Relaxed structures from a DFT study of the midpoint of the slip by 1/6[11-2] on (111) in a random fcc Ag0.75Cu0.25 alloy

They can include metastable forms and reference structures, such as a clean host or a free molecule. Learned potentials proposed many of the starting structures, and made any amorphous part.

The alloy (54 Ag and 18 Cu atoms), relaxed in r2SCAN with the slip held at 50% of its length:
72
Lattice="8.4691 -4.8896 0 0 9.7792 0 0.7058 0.4075 13.8916" pbc="T T T"
Ag 8.446 -1.706 1.125
Ag 2.806 3.073 1.102
Ag 5.607 3.193 1.126
Ag 4.242 5.69 1.128
Ag 7.046 5.712 1.11
Cu 5.655 -1.598 1.186
Ag 2.958 -1.536 1.178
Cu 1.439 0.8 1.196
Ag 1.4 5.705 1.188
Ag 0.064 8.174 1.157
Cu 4.309 0.769 1.307
Ag 7.046 0.838 1.259
Cu 4.307 -0.762 3.389
Ag 5.627 6.577 3.413
Ag 8.532 -3.311 3.522
Ag 6.996 -0.768 3.461
Ag 2.927 1.559 3.491
Cu 5.624 1.588 3.466
Cu 8.422 1.614 3.472
Ag 1.398 4.03 3.483
Ag 4.274 3.986 3.494
Ag 7.099 4.009 3.458
Ag 2.795 6.503 3.481
Ag 1.458 8.946 3.472
Ag 8.456 -0.012 5.749
Ag 5.515 0.072 5.744
Ag 6.988 2.431 5.702
Ag 4.191 7.373 5.745
Ag 7.103 -2.457 5.783
Ag 2.733 0.087 5.837
Cu 4.147 2.405 5.831
Ag 2.828 4.732 5.823
Ag 5.681 4.882 5.761
Cu 8.515 4.981 5.845
Ag 1.333 7.358 5.752
Cu 1.437 2.383 5.856
Cu 4.119 0.892 8.049
Cu 2.802 3.073 7.977
Ag 5.521 3.182 8.049
Ag 8.563 -1.676 8.085
Ag 5.603 -1.588 8.123
Ag 7 0.804 8.103
Cu 1.407 0.868 8.05
Ag 8.437 3.353 8.054
Ag 1.428 5.688 8.07
Ag 4.219 5.69 8.089
Ag 7.05 5.705 8.1
Ag 2.76 8.285 8.131
Ag 2.74 1.599 10.309
Ag 8.519 1.713 10.347
Cu 7.078 4.074 10.281
Cu 5.641 6.516 10.303
Cu 1.283 9.026 10.326
Ag 8.36 -3.329 10.43
Ag 4.18 -0.754 10.425
Ag 1.493 4.043 10.395
Ag 4.349 4.086 10.423
Ag 2.889 6.563 10.385
Ag 7.059 -0.86 10.517
Ag 5.66 1.666 10.489
Ag 6.381 5.288 12.549
Ag 5.082 -2.051 12.704
Ag 7.748 2.896 12.678
Ag 0.682 5.242 12.742
Ag 2.18 7.829 12.69
Cu 7.82 -2.037 12.821
Ag 0.814 0.508 12.757
Cu 2.094 2.849 12.773
Cu 4.955 2.873 12.807
Ag 3.504 5.202 12.767
Ag 6.346 0.421 12.924
Ag 3.593 0.63 12.868

The alloy (54 Ag and 18 Cu atoms), relaxed in r2SCAN with the slip held at 50% of its length:
72
Lattice="8.4689 -4.8895 0 0 9.7791 0 -0.7057 0.4075 13.9047" pbc="T T T"
Ag 2.154 -1.163 1.189
Cu 2.29 3.574 1.219
Ag 3.515 5.95 1.222
Ag 0.731 6.127 1.237
Ag 7.813 -1.22 1.277
Ag 0.76 1.23 1.314
Cu 3.514 1.246 1.328
Ag 6.296 1.294 1.341
Ag 6.329 6.064 1.316
Ag 4.895 -1.161 1.352
Cu 4.874 3.591 1.364
Ag 7.778 3.665 1.38
Cu 3.466 -0.381 3.576
Ag 6.305 -0.405 3.64
Ag 2.141 1.998 3.564
Ag 4.915 1.964 3.648
Cu 7.79 2.035 3.591
Ag 3.542 4.436 3.574
Ag 0.717 4.477 3.57
Ag 4.903 6.924 3.598
Ag 2.066 7.016 3.557
Cu 0.73 9.35 3.609
Ag 7.819 -2.926 3.682
Ag 6.433 4.408 3.658
Ag 2.118 0.415 5.833
Ag 0.63 7.814 5.84
Cu 7.835 -4.436 5.907
Ag 6.409 -2.061 5.925
Ag 3.526 -2.004 5.879
Cu 4.861 0.395 5.909
Ag 7.717 0.42 5.861
Cu 0.726 2.825 5.908
Ag 6.316 2.85 5.942
Ag 2.075 5.226 5.938
Ag 4.964 5.267 5.949
Ag 3.501 2.811 6.055
Ag 0.799 1.279 8.138
Ag 4.915 -1.168 8.176
Ag 7.874 -1.218 8.174
Cu 3.55 1.286 8.209
Ag 6.243 1.276 8.186
Ag 0.675 6.145 8.205
Ag 6.332 6.088 8.219
Ag 2.097 -1.176 8.253
Cu 2.243 3.61 8.277
Cu 4.843 3.68 8.332
Ag 7.713 3.761 8.255
Ag 3.488 6.01 8.267
Ag 7.781 -2.958 10.497
Ag 3.503 -0.364 10.523
Ag 6.396 -0.386 10.494
Ag 2.142 2.022 10.506
Ag 4.918 2.164 10.504
Ag 7.774 2.193 10.536
Ag 0.834 4.466 10.487
Cu 3.554 4.47 10.519
Cu 6.253 4.503 10.494
Ag 4.92 6.875 10.535
Cu 0.741 -0.404 10.601
Ag 2.096 6.923 10.603
Ag 6.34 -2.063 12.822
Cu 2.085 0.405 12.779
Ag 4.915 0.426 12.831
Ag 6.383 2.875 12.839
Ag 4.836 5.244 12.834
Ag -0.598 5.346 12.769
Cu 2.103 5.271 12.802
Cu 0.756 7.787 12.773
Ag -0.627 10.102 12.781
Ag 0.726 2.863 12.859
Ag 3.422 7.786 12.875
Ag 3.463 2.846 12.958

The alloy (54 Ag and 18 Cu atoms), relaxed in r2SCAN with the slip held at 50% of its length:
72
Lattice="8.4689 -4.8895 0 0 9.7791 0 0 -0.8149 13.8958" pbc="T T T"
Ag 1.511 0.878 1.135
Cu 2.856 3.228 1.117
Cu 5.591 3.168 1.147
Ag 8.459 -1.631 1.207
Cu 4.224 0.975 1.21
Ag 4.224 5.504 1.183
Ag 7.054 5.591 1.169
Ag 1.456 5.666 1.189
Ag 0.099 8.135 1.224
Ag 7.032 0.87 1.324
Ag 2.859 -1.559 1.417
Ag 5.585 -1.626 1.352
Ag 4.233 3.231 3.422
Ag 2.832 0.692 3.547
Ag 7.088 3.184 3.525
Ag 1.443 3.259 3.534
Ag 7.056 -1.591 3.648
Ag 0.055 0.73 3.607
Ag 5.586 0.72 3.64
Cu 0.049 5.748 3.594
Ag 2.783 5.822 3.598
Ag 5.632 5.752 3.567
Cu 4.242 -1.643 3.75
Cu 1.36 8.104 3.686
Cu 0.048 9.005 5.85
Ag 7.124 -3.278 5.896
Ag 2.819 -0.811 5.868
Cu 5.573 -0.818 5.924
Ag 8.443 -0.789 5.86
Cu 1.416 1.596 5.869
Ag 7.029 1.652 5.889
Ag 2.785 3.99 5.907
Ag 5.654 4.041 5.865
Ag 4.244 6.533 5.924
Ag 1.347 6.587 5.884
Ag 4.198 1.592 6.012
Ag 1.475 0.054 8.11
Ag 5.637 -2.371 8.183
Cu 4.259 0.067 8.188
Ag 6.966 0.073 8.164
Cu 2.938 2.377 8.246
Ag 0.103 2.456 8.158
Ag 8.422 2.536 8.245
Ag 4.194 4.775 8.243
Ag 1.398 4.921 8.214
Ag 7.02 4.853 8.158
Cu 5.541 2.442 8.288
Ag 2.818 7.39 8.287
Ag 8.461 -4.175 10.45
Cu 6.947 3.273 10.43
Ag 7.105 -1.579 10.508
Ag 2.833 0.775 10.457
Ag 5.631 0.924 10.479
Ag 1.534 3.25 10.476
Cu 4.247 3.23 10.46
Ag 5.626 5.675 10.489
Ag 4.224 -1.593 10.567
Ag 2.812 5.699 10.624
Ag 0.022 5.88 10.554
Cu 1.469 8.148 10.589
Ag 5.59 4.016 12.706
Ag 0.079 8.885 12.706
Ag 7.028 -3.259 12.812
Cu 2.799 -0.881 12.817
Ag 4.167 1.629 12.838
Ag 1.423 1.654 12.776
Cu 2.831 4.052 12.8
Ag 0.087 4.161 12.79
Cu 1.488 6.581 12.833
Ag 5.579 -0.792 12.911
Ag 7.062 1.657 12.852
Ag 4.139 6.514 12.924

The alloy (54 Ag and 18 Cu atoms), relaxed in r2SCAN with the slip held at 50% of its length:
72
Lattice="8.4689 -4.8895 0 0 9.7791 0 0.7057 0.4075 13.8937" pbc="T T T"
Ag 4.23 5.555 1.141
Ag 7.041 5.61 1.121
Ag 2.863 -1.533 1.205
Ag 1.487 0.835 1.154
Cu 2.88 3.211 1.213
Cu 5.529 3.152 1.226
Ag 1.478 5.673 1.161
Ag 0.089 8.113 1.207
Ag 5.624 -1.565 1.28
Ag 8.478 -1.632 1.257
Cu 4.226 0.896 1.258
Ag 7.024 0.884 1.316
Cu 4.155 -0.776 3.449
Ag 7.08 3.96 3.407
Ag 8.476 -3.382 3.537
Ag 2.796 1.562 3.484
Cu 8.56 1.687 3.476
Ag 4.253 4.014 3.493
Ag 1.457 4.06 3.533
Ag 5.633 6.519 3.459
Ag 2.809 6.611 3.499
Cu 1.41 8.949 3.535
Ag 5.613 1.56 3.637
Ag 7.053 -0.756 3.664
Ag 4.951 -1.999 5.801
Cu 0.813 0.439 5.839
Ag 3.588 0.424 5.838
Ag 7.736 2.87 5.839
Ag 0.57 5.309 5.807
Ag 6.369 5.263 5.849
Ag 7.857 -2.103 5.904
Cu 2.119 2.784 5.878
Ag 3.408 5.198 5.897
Ag 2.067 7.825 5.855
Cu 6.289 0.447 6.011
Ag 4.91 2.843 6.072
Ag 6.342 -1.168 8.147
Ag 2.202 1.269 8.107
Ag 0.811 3.679 8.146
Ag 7.737 -3.72 8.155
Ag 3.532 -1.181 8.231
Cu 4.962 1.293 8.215
Ag 7.665 1.314 8.173
Ag 4.893 6.007 8.185
Ag 2.077 6.141 8.189
Ag 0.665 8.64 8.22
Cu 3.631 3.615 8.27
Cu 6.255 3.683 8.303
Ag 0.713 1.939 10.444
Cu 4.945 4.461 10.445
Cu 7.676 4.489 10.422
Ag 6.34 -2.895 10.452
Ag 4.927 -0.37 10.512
Ag 7.803 -0.36 10.486
Ag 3.541 2.008 10.481
Ag 6.328 2.162 10.494
Ag 2.223 4.472 10.483
Cu 2.176 -0.414 10.554
Ag 3.517 6.914 10.568
Ag 0.721 7.099 10.55
Ag 0.79 0.317 12.687
Ag 6.296 5.23 12.678
Ag 4.88 -2.053 12.83
Ag 7.756 -2.029 12.789
Cu 3.496 0.352 12.759
Ag 2.133 2.883 12.814
Cu 3.535 5.279 12.775
Ag 0.774 5.378 12.794
Cu 2.197 7.79 12.786
Ag 6.271 0.444 12.868
Ag 4.864 2.855 12.894
Ag 7.751 2.882 12.859

The alloy (54 Ag and 18 Cu atoms), relaxed in r2SCAN with the slip held at 50% of its length:
72
Lattice="8.4689 -4.8895 0 0 9.7791 0 -0.7057 0.4075 13.897" pbc="T T T"
Ag 4.232 5.556 1.146
Ag 1.479 5.685 1.109
Ag 2.849 -1.52 1.223
Ag 1.491 0.847 1.165
Cu 4.219 0.889 1.215
Ag 7.04 0.86 1.23
Cu 2.898 3.211 1.197
Cu 5.557 3.163 1.208
Ag 0.015 3.256 1.203
Ag 7.043 5.617 1.154
Ag 0.064 8.116 1.222
Ag 5.594 -1.591 1.263
Cu 1.431 -0.822 3.528
Cu 4.171 -0.777 3.536
Ag 7.007 -0.809 3.541
Ag 0.049 1.561 3.547
Ag 2.831 1.571 3.498
Ag 5.602 1.565 3.49
Ag 4.249 4.023 3.49
Ag 7.129 4.002 3.482
Ag 1.427 4.075 3.469
Cu 0.052 6.525 3.456
Ag 5.628 6.5 3.504
Ag 2.783 6.594 3.472
Cu 0.047 0.012 5.72
Cu 5.571 -0.022 5.711
Ag 7.067 2.395 5.72
Ag 1.354 7.417 5.738
Ag 7.123 -2.499 5.837
Ag 4.234 -2.4 5.776
Cu 1.419 2.478 5.787
Ag -0.039 4.879 5.751
Ag 2.776 0.063 5.854
Ag 2.768 4.844 5.85
Ag 5.677 4.825 5.883
Ag 4.214 2.418 6
Ag 0.804 1.255 8.019
Ag 4.916 -1.125 8.111
Ag 6.235 1.302 8.085
Ag 7.71 3.761 8.123
Ag 0.699 6.111 8.146
Ag 7.842 -1.217 8.184
Cu 2.293 3.551 8.174
Ag 3.501 6.019 8.225
Ag 6.302 6.115 8.219
Ag 2.092 -1.201 8.252
Cu 3.523 1.299 8.267
Cu 4.855 3.701 8.325
Ag 0.838 4.465 10.446
Cu 6.284 4.493 10.422
Ag 7.787 -2.952 10.452
Ag 3.498 -0.375 10.514
Ag 6.383 -0.354 10.465
Ag 2.124 2.005 10.459
Ag 4.928 2.15 10.471
Ag 7.776 2.209 10.472
Cu 3.55 4.457 10.451
Ag 4.919 6.909 10.486
Cu 0.736 -0.413 10.551
Ag 2.09 6.912 10.575
Ag 4.893 5.233 12.694
Ag -0.624 5.378 12.735
Ag -0.627 10.111 12.708
Ag 6.339 -2.028 12.79
Cu 2.075 0.354 12.765
Ag 4.854 0.433 12.844
Ag 0.735 2.88 12.798
Ag 6.358 2.883 12.816
Cu 2.135 5.266 12.76
Ag 3.44 7.723 12.841
Cu 0.76 7.8 12.773
Ag 3.466 2.853 12.874

The alloy (54 Ag and 18 Cu atoms), relaxed in r2SCAN with the slip held at 50% of its length:
72
Lattice="8.4689 -4.8895 0 0 9.7791 0 0 -0.8149 13.9008" pbc="T T T"
Ag 1.493 0.845 1.126
Ag 4.217 5.569 1.132
Ag 7.036 5.609 1.141
Ag 1.47 5.687 1.101
Ag 5.608 -1.591 1.226
Ag 2.856 -1.523 1.214
Cu 4.238 0.886 1.196
Ag 7.042 0.865 1.23
Ag 0.017 3.247 1.17
Cu 2.89 3.215 1.156
Cu 5.55 3.16 1.198
Ag 0.065 8.119 1.222
Ag 2.841 1.577 3.429
Ag 4.241 4.024 3.443
Ag 1.411 4.068 3.45
Ag 5.615 -3.265 3.463
Cu 1.42 -0.836 3.512
Cu 4.204 -0.779 3.489
Ag 7.004 -0.803 3.521
Ag 0.049 1.543 3.522
Ag 5.632 1.573 3.521
Ag 7.137 3.99 3.497
Cu 0.042 6.539 3.476
Ag 2.763 6.598 3.475
Ag 2.83 0.001 5.711
Ag 8.425 0.03 5.729
Cu 1.42 2.418 5.736
Ag 7.11 -2.463 5.779
Ag 4.23 -2.416 5.769
Cu 0.063 0.026 5.757
Cu 5.57 -0.01 5.782
Ag 7.038 2.47 5.845
Ag 2.775 4.802 5.815
Ag 5.665 4.852 5.797
Ag 1.338 7.411 5.775
Ag 4.215 2.401 5.915
Ag 7.055 -4.095 8.034
Ag 1.477 0.929 7.95
Ag 0.083 3.295 8.022
Ag 5.597 -1.557 8.057
Cu 4.245 0.902 8.063
Ag 6.964 0.85 8.057
Cu 2.96 3.191 8.146
Ag 4.212 5.608 8.106
Ag 1.419 5.718 8.107
Ag 2.787 -1.54 8.184
Cu 5.546 3.191 8.284
Ag 8.426 3.301 8.288
Ag 7.099 -1.573 10.434
Ag 0.033 0.681 10.394
Ag 2.845 0.758 10.404
Ag 5.602 0.962 10.437
Ag 1.515 3.249 10.401
Cu 4.22 3.286 10.42
Ag 5.656 5.64 10.445
Ag 4.237 -1.644 10.536
Ag 8.464 1.047 10.486
Cu 6.931 3.292 10.47
Ag 2.799 5.682 10.559
Cu 1.51 8.126 10.627
Ag 1.437 1.653 12.747
Cu 2.825 4.041 12.746
Ag 5.574 4.01 12.702
Ag 0.085 4.162 12.715
Ag 0.071 8.893 12.703
Ag 7.051 -3.259 12.751
Cu 2.802 -0.861 12.768
Ag 5.585 -0.783 12.826
Ag 4.163 1.622 12.848
Ag 7.052 1.666 12.824
Ag 4.152 6.494 12.829
Cu 1.475 6.58 12.779

The alloy (54 Ag and 18 Cu atoms), relaxed in r2SCAN with the slip held at 50% of its length:
72
Lattice="8.4689 -4.8895 0 0 9.7791 0 0.7057 0.4075 13.8947" pbc="T T T"
Ag 4.236 5.563 1.11
Ag 7.053 5.621 1.139
Ag 1.471 5.675 1.08
Ag 5.589 -1.59 1.195
Ag 8.472 -1.633 1.18
Ag 2.845 -1.537 1.202
Ag 1.494 0.85 1.175
Cu 4.232 0.888 1.179
Ag 7.02 0.867 1.162
Cu 2.914 3.212 1.17
Cu 5.577 3.171 1.171
Ag 8.517 3.221 1.193
Cu 8.498 1.633 3.432
Ag 4.254 4.024 3.439
Ag 8.52 -3.335 3.539
Cu 4.19 -0.783 3.479
Ag 6.996 -0.795 3.5
Ag 2.845 1.58 3.456
Ag 5.624 1.571 3.471
Ag 7.143 4 3.475
Ag 1.417 4.064 3.451
Ag 5.619 6.52 3.452
Ag 2.769 6.582 3.451
Cu 1.422 8.946 3.492
Ag 2.82 0.002 5.728
Ag 8.426 0.021 5.718
Ag 1.339 7.405 5.709
Ag 7.11 -2.453 5.78
Cu 5.561 -0.005 5.755
Cu 1.427 2.406 5.78
Ag 7.023 2.45 5.764
Ag 2.788 4.803 5.814
Ag 5.671 4.862 5.797
Cu 8.538 4.941 5.757
Ag 4.231 7.362 5.757
Ag 4.215 2.395 5.924
Ag 5.611 -1.557 8.04
Ag 8.578 -1.625 8.03
Ag 1.506 0.869 8.028
Ag 6.937 0.875 8.013
Cu 4.244 0.878 8.094
Ag 8.418 3.353 8.077
Ag 1.397 5.737 8.066
Ag 7.04 5.689 8.054
Cu 2.963 3.182 8.161
Cu 5.548 3.277 8.182
Ag 4.189 5.596 8.151
Ag 2.809 8.187 8.16
Ag 7.119 -0.781 10.348
Ag 8.46 1.738 10.333
Ag 5.628 1.76 10.349
Ag 1.549 4.06 10.326
Cu 6.968 4.074 10.283
Ag 8.462 -3.386 10.362
Ag 4.217 -0.738 10.444
Ag 2.836 1.602 10.429
Cu 4.301 4.096 10.43
Ag 5.639 6.503 10.361
Cu 1.376 8.921 10.423
Ag 2.825 6.546 10.571
Ag 7.735 -2.048 12.745
Ag 0.864 0.376 12.716
Ag 7.779 2.909 12.718
Ag 6.334 5.235 12.675
Ag 0.758 5.37 12.69
Ag 6.237 0.401 12.758
Ag 2.16 2.907 12.801
Ag 4.892 2.852 12.834
Cu 3.54 5.217 12.754
Ag 4.778 7.67 12.769
Cu 2.122 7.826 12.767
Cu 3.544 0.393 12.85
